Relaxed structures: F-43m ZnS(111)A on R-3m YOF(01-12)

4 cells of ZnS(111)A on 2 of YOF(01-12), with [1-10] along [2-1-10]; the film is strained by +1.1% and −0.3% in the plane and −0.2% along its normal. The learned potential PET-MAD placed the film on the substrate, for up to three pairs of terminations. DFT then relaxed up to 6 Å on each side of the interface, with the rest of the substrate held and the rest of the film rigid, and the same atoms of each slab alone.

The interface (24 F, 24 O, 32 S, 24 Y and 32 Zn atoms), relaxed in r2SCAN+rVV10:
136
Lattice="-7.5721 0 0 -3.786 -6.6469 0 0 0 56" pbc="T T F"
F -9.465 -5.396 6.973
F -5.679 -5.396 6.973
O -7.57 -2.043 7.114
O -3.784 -2.043 7.114
Y -7.569 -4.105 7.861
Y -3.783 -4.105 7.861
Y -5.678 -1.134 7.876
Y -1.892 -1.134 7.876
F -7.572 -6.372 8.591
F -3.786 -6.372 8.591
O -5.677 -3.281 8.701
O -1.891 -3.281 8.701
O -5.678 -0.912 10.13
O -1.892 -0.912 10.13
F -7.569 -4.372 10.214
F -3.783 -4.372 10.214
Y -5.679 -3.04 10.918
Y -1.893 -3.04 10.918
Y -7.572 -0.025 10.992
Y -3.786 -0.025 10.992
F -9.464 -5.332 11.687
F -5.678 -5.332 11.687
O -7.572 -2.155 11.764
O -3.786 -2.155 11.764
O -7.572 -6.466 13.261
O -3.786 -6.466 13.261
F -5.679 -3.313 13.32
F -1.893 -3.313 13.32
Y -7.572 -1.966 14.008
Y -3.786 -1.966 14.008
Y -9.465 -5.582 14.111
Y -5.679 -5.582 14.111
F -7.572 -4.235 14.799
F -3.786 -4.235 14.799
O -5.679 -1.081 14.858
O -1.893 -1.081 14.858
O -9.465 -5.388 16.358
O -5.679 -5.388 16.358
F -7.572 -2.235 16.417
F -3.786 -2.235 16.417
Y -5.679 -0.887 17.105
Y -1.893 -0.887 17.105
Y -7.572 -4.504 17.207
Y -3.786 -4.504 17.207
F -5.679 -3.156 17.895
F -1.893 -3.156 17.895
O -7.572 -0.003 17.954
O -3.786 -0.003 17.954
O -7.582 -4.31 19.455
O -3.776 -4.31 19.455
F -5.679 -1.15 19.514
F -1.893 -1.163 19.528
Y -7.574 -6.452 20.203
Y -3.784 -6.452 20.203
Y -9.465 -3.425 20.32
Y -5.679 -3.429 20.288
O -5.679 -5.562 21.03
F -7.556 -2.085 21.011
F -3.802 -2.085 21.011
O -9.465 -5.574 21.081
O -5.679 -3.248 22.523
O -1.893 -3.193 22.552
F -3.727 -0.085 22.589
F -0.059 -0.085 22.589
Y -9.465 -5.402 23.319
Y -5.679 -5.38 23.266
Y -7.543 -2.344 23.382
Y -3.815 -2.344 23.382
F -5.679 -1.014 23.907
O -7.567 -4.477 24.059
O -3.791 -4.477 24.059
F -1.893 -1.014 24.136
Zn -7.677 -4.438 26.072
Zn -3.681 -4.438 26.072
Zn -1.893 -1.201 26.303
S -7.452 -2.189 26.43
S -3.906 -2.19 26.431
S -9.465 -5.742 26.496
S -5.679 -5.56 26.584
Zn -9.465 -5.573 28.79
Zn -7.554 -2.244 28.778
Zn -3.803 -2.244 28.778
Zn -5.679 -5.569 28.922
S -9.465 -3.357 29.564
S -5.679 -3.354 29.594
S -7.562 -0.053 29.599
S -3.796 -0.053 29.599
Zn -9.465 -3.378 31.914
Zn -5.679 -3.378 31.914
Zn -7.572 -0.054 31.914
Zn -3.786 -0.054 31.914
S -7.572 -4.495 32.682
S -3.786 -4.495 32.682
S -5.679 -1.172 32.682
S -1.893 -1.172 32.682
Zn -7.572 -4.486 35.009
Zn -3.786 -4.486 35.009
Zn -5.679 -1.162 35.009
Zn -1.893 -1.162 35.009
S -9.465 -5.603 35.778
S -5.679 -5.603 35.778
S -7.572 -2.28 35.778
S -3.786 -2.28 35.778
Zn -9.465 -5.594 38.105
Zn -5.679 -5.594 38.105
Zn -7.572 -2.27 38.105
Zn -3.786 -2.27 38.105
S -9.465 -3.387 38.874
S -5.679 -3.387 38.874
S -7.572 -0.064 38.874
S -3.786 -0.064 38.874
Zn -9.465 -3.378 41.201
Zn -5.679 -3.378 41.201
Zn -7.572 -0.054 41.201
Zn -3.786 -0.054 41.201
S -7.572 -4.495 41.969
S -3.786 -4.495 41.969
S -5.679 -1.172 41.969
S -1.893 -1.172 41.969
Zn -7.552 -4.524 44.295
Zn -3.814 -4.525 44.296
Zn -5.683 -1.185 44.289
Zn -1.899 -1.154 44.299
S -9.469 -5.625 45.002
S -7.583 -2.307 45.001
S -3.787 -2.31 45.002
S -5.684 -5.624 45.21
Zn -9.477 -5.492 47.304
Zn -7.718 -2.41 47.296
Zn -3.65 -2.406 47.301
Zn -5.696 -5.633 47.617
S -5.684 -3.345 48.2
S -7.523 -0.16 48.182
S -3.866 -0.165 48.189
S -9.47 -3.447 48.277
Zn -5.698 -1.222 49

The strained slab of F-43m ZnS(111)A alone (32 S and 32 Zn atoms), relaxed in r2SCAN+rVV10:
64
Lattice="-7.5721 0 0 -3.786 -6.6469 0 0 0 35.84" pbc="T T F"
Zn -7.688 -4.379 6.598
Zn -3.674 -4.378 6.6
Zn -1.895 -1.256 6.598
S -9.467 -5.712 6.691
S -5.681 -5.566 6.738
S -7.437 -2.169 6.698
S -3.924 -2.169 6.698
Zn -9.463 -5.596 9.016
Zn -3.796 -2.25 9.02
Zn -7.558 -2.249 9.02
Zn -5.677 -5.579 9.118
S -9.462 -3.377 9.822
S -5.677 -3.371 9.839
S -7.565 -0.055 9.838
S -3.788 -0.056 9.838
Zn -9.461 -3.388 12.156
Zn -5.675 -3.388 12.156
Zn -7.568 -0.065 12.156
Zn -3.782 -0.065 12.156
S -7.569 -4.505 12.925
S -3.782 -4.505 12.925
S -5.675 -1.182 12.925
S -1.889 -1.182 12.925
Zn -7.568 -4.496 15.252
Zn -3.782 -4.496 15.252
Zn -5.675 -1.172 15.252
Zn -1.889 -1.172 15.252
S -9.461 -5.613 16.021
S -5.675 -5.613 16.021
S -7.569 -2.29 16.021
S -3.782 -2.29 16.021
Zn -9.461 -5.604 18.348
Zn -5.675 -5.604 18.348
Zn -7.568 -2.28 18.348
Zn -3.782 -2.28 18.348
S -9.461 -3.398 19.116
S -5.675 -3.398 19.116
S -7.569 -0.074 19.116
S -3.782 -0.074 19.116
Zn -9.461 -3.388 21.444
Zn -5.675 -3.388 21.444
Zn -7.568 -0.065 21.444
Zn -3.782 -0.065 21.444
S -7.569 -4.505 22.212
S -3.782 -4.505 22.212
S -5.675 -1.182 22.212
S -1.889 -1.182 22.212
Zn -7.549 -4.534 24.538
Zn -3.811 -4.535 24.539
Zn -5.68 -1.196 24.532
Zn -1.896 -1.164 24.541
S -9.466 -5.635 25.244
S -7.58 -2.317 25.244
S -3.783 -2.32 25.245
S -5.681 -5.634 25.453
Zn -9.474 -5.502 27.547
Zn -7.715 -2.42 27.539
Zn -3.647 -2.416 27.544
Zn -5.693 -5.643 27.86
S -5.68 -3.355 28.443
S -7.519 -0.17 28.425
S -3.863 -0.175 28.432
S -9.467 -3.457 28.52
Zn -5.695 -1.232 29.242

The interface (24 F, 24 O, 32 S, 24 Y and 32 Zn atoms), relaxed in r2SCAN+rVV10:
136
Lattice="-7.5721 0 0 -3.786 -6.6469 0 0 0 56" pbc="T T F"
F -9.465 -5.396 6.892
F -5.679 -5.396 6.892
O -7.57 -2.043 7.034
O -3.784 -2.043 7.034
Y -7.569 -4.105 7.78
Y -3.783 -4.105 7.78
Y -5.678 -1.134 7.796
Y -1.892 -1.134 7.796
F -7.572 -6.372 8.511
F -3.786 -6.372 8.511
O -5.677 -3.281 8.62
O -1.891 -3.281 8.62
O -5.678 -0.912 10.05
O -1.892 -0.912 10.05
F -7.569 -4.372 10.133
F -3.783 -4.372 10.133
Y -5.679 -3.04 10.837
Y -1.893 -3.04 10.837
Y -7.572 -0.025 10.911
Y -3.786 -0.025 10.911
F -9.464 -5.332 11.607
F -5.678 -5.332 11.607
O -7.572 -2.155 11.683
O -3.786 -2.155 11.683
O -7.572 -6.466 13.181
O -3.786 -6.466 13.181
F -5.679 -3.313 13.24
F -1.893 -3.313 13.24
Y -7.572 -1.966 13.928
Y -3.786 -1.966 13.928
Y -9.465 -5.582 14.03
Y -5.679 -5.582 14.03
F -7.572 -4.235 14.718
F -3.786 -4.235 14.718
O -5.679 -1.081 14.777
O -1.893 -1.081 14.777
O -9.465 -5.388 16.277
O -5.679 -5.388 16.277
F -7.572 -2.235 16.336
F -3.786 -2.235 16.336
Y -5.679 -0.887 17.024
Y -1.893 -0.887 17.024
Y -7.572 -4.504 17.127
Y -3.786 -4.504 17.127
F -5.679 -3.156 17.815
F -1.893 -3.156 17.815
O -7.572 -0.003 17.874
O -3.786 -0.003 17.874
O -7.581 -4.314 19.366
O -3.776 -4.314 19.366
F -5.679 -1.134 19.425
F -1.893 -1.146 19.407
Y -7.555 -6.451 20.135
Y -3.802 -6.451 20.135
Y -9.465 -3.45 20.207
Y -5.678 -3.401 20.194
F -7.523 -2.115 20.893
F -3.834 -2.115 20.893
O -9.465 -5.584 20.968
O -5.678 -5.449 20.973
F -1.892 -1.028 22.078
O -9.464 -3.425 22.492
O -5.678 -3.184 22.498
F -7.348 -0.026 22.661
F -4.007 -0.026 22.66
Y -5.678 -5.395 23.198
Y -7.646 -2.303 23.184
Y -3.71 -2.303 23.184
Y -9.464 -5.359 23.333
O -7.537 -4.412 24.289
O -3.819 -4.411 24.289
F -5.676 -1.2 24.518
S -1.892 -1.03 24.751
Zn -7.522 -4.453 26.243
Zn -3.83 -4.453 26.243
Zn -5.675 -1.14 26.6
Zn -1.89 -1.087 26.939
S -9.462 -5.535 27.074
S -5.676 -5.445 27.314
S -7.524 -2.312 27.315
S -3.827 -2.313 27.315
Zn -9.461 -5.548 29.474
Zn -5.675 -5.511 29.617
Zn -7.548 -2.253 29.622
Zn -3.802 -2.253 29.623
S -9.461 -3.369 30.342
S -7.556 -0.02 30.327
S -3.794 -0.02 30.327
S -5.675 -3.344 30.414
Zn -9.461 -3.361 32.679
Zn -5.675 -3.361 32.679
Zn -7.568 -0.038 32.679
Zn -3.782 -0.038 32.679
S -7.568 -4.479 33.448
S -3.782 -4.479 33.448
S -5.675 -1.155 33.448
S -1.889 -1.155 33.448
Zn -7.568 -4.469 35.775
Zn -3.782 -4.469 35.775
Zn -5.675 -1.146 35.775
Zn -1.889 -1.146 35.775
S -9.461 -5.586 36.544
S -5.675 -5.586 36.544
S -7.568 -2.263 36.544
S -3.782 -2.263 36.544
Zn -9.461 -5.577 38.871
Zn -5.675 -5.577 38.871
Zn -7.568 -2.253 38.871
Zn -3.782 -2.253 38.871
S -9.461 -3.371 39.639
S -5.675 -3.371 39.639
S -7.568 -0.047 39.639
S -3.782 -0.047 39.639
Zn -9.461 -3.361 41.967
Zn -5.675 -3.361 41.967
Zn -7.568 -0.038 41.967
Zn -3.782 -0.038 41.967
S -7.568 -4.479 42.735
S -3.782 -4.479 42.735
S -5.675 -1.155 42.735
S -1.889 -1.155 42.735
Zn -7.574 -4.495 45.051
Zn -3.786 -4.475 45.065
Zn -5.663 -1.18 45.066
Zn -1.911 -1.18 45.067
S -9.479 -5.621 45.837
S -5.667 -5.619 45.837
S -7.573 -2.277 45.838
S -3.788 -2.291 45.814
Zn -9.089 -5.402 48.106
Zn -6.065 -5.401 48.105
Zn -7.579 -2.759 48.097
Zn -3.792 -2.303 48.163
S -9.507 -3.404 49.032
S -5.649 -3.403 49.027
S -3.791 -0.132 49.021

The strained slab of F-43m ZnS(111)A alone (32 S and 32 Zn atoms), relaxed in r2SCAN+rVV10:
64
Lattice="-7.5721 0 0 -3.786 -6.6469 0 0 0 38.4" pbc="T T F"
S -1.885 -3.266 7.103
Zn -7.792 -4.229 8.541
Zn -3.551 -4.229 8.541
Zn -1.885 -1.332 8.541
S -5.671 -5.483 9.012
Zn -5.671 -1.027 9.426
S -9.458 -5.481 9.645
S -7.555 -2.155 9.644
S -3.788 -2.155 9.644
Zn -5.671 -5.492 11.468
Zn -9.457 -5.5 11.955
Zn -7.551 -2.159 11.953
Zn -3.791 -2.159 11.953
S -7.501 -6.573 12.585
S -3.84 -6.573 12.586
S -5.671 -3.36 12.584
S -1.885 -3.283 12.641
Zn -7.562 -6.622 14.925
Zn -3.776 -6.622 14.925
Zn -5.67 -3.299 14.925
Zn -1.883 -3.299 14.925
S -7.562 -4.416 15.694
S -3.776 -4.416 15.694
S -5.67 -1.093 15.694
S -1.883 -1.093 15.694
Zn -7.562 -4.406 18.021
Zn -3.776 -4.406 18.021
Zn -5.67 -1.083 18.021
Zn -1.883 -1.083 18.021
S -9.456 -5.524 18.79
S -5.67 -5.524 18.79
S -7.562 -2.2 18.79
S -3.776 -2.2 18.79
Zn -9.456 -5.514 21.117
Zn -5.67 -5.514 21.117
Zn -7.563 -2.191 21.117
Zn -3.776 -2.191 21.117
S -11.349 -6.632 21.886
S -7.562 -6.632 21.886
S -9.456 -3.308 21.886
S -5.67 -3.308 21.886
Zn -7.562 -6.622 24.213
Zn -3.776 -6.622 24.213
Zn -5.67 -3.299 24.213
Zn -1.883 -3.299 24.213
S -7.562 -4.416 24.981
S -3.776 -4.416 24.981
S -5.67 -1.093 24.981
S -1.883 -1.093 24.981
Zn -7.568 -4.433 27.298
Zn -3.78 -4.412 27.311
Zn -5.658 -1.117 27.312
Zn -1.905 -1.117 27.313
S -9.473 -5.558 28.084
S -5.662 -5.557 28.083
S -7.568 -2.214 28.084
S -3.783 -2.229 28.06
Zn -7.573 -2.696 30.343
Zn -9.084 -5.339 30.352
Zn -6.06 -5.339 30.351
Zn -3.786 -2.241 30.41
S -5.644 -3.34 31.273
S -1.93 -3.342 31.278
S -3.786 -0.07 31.267
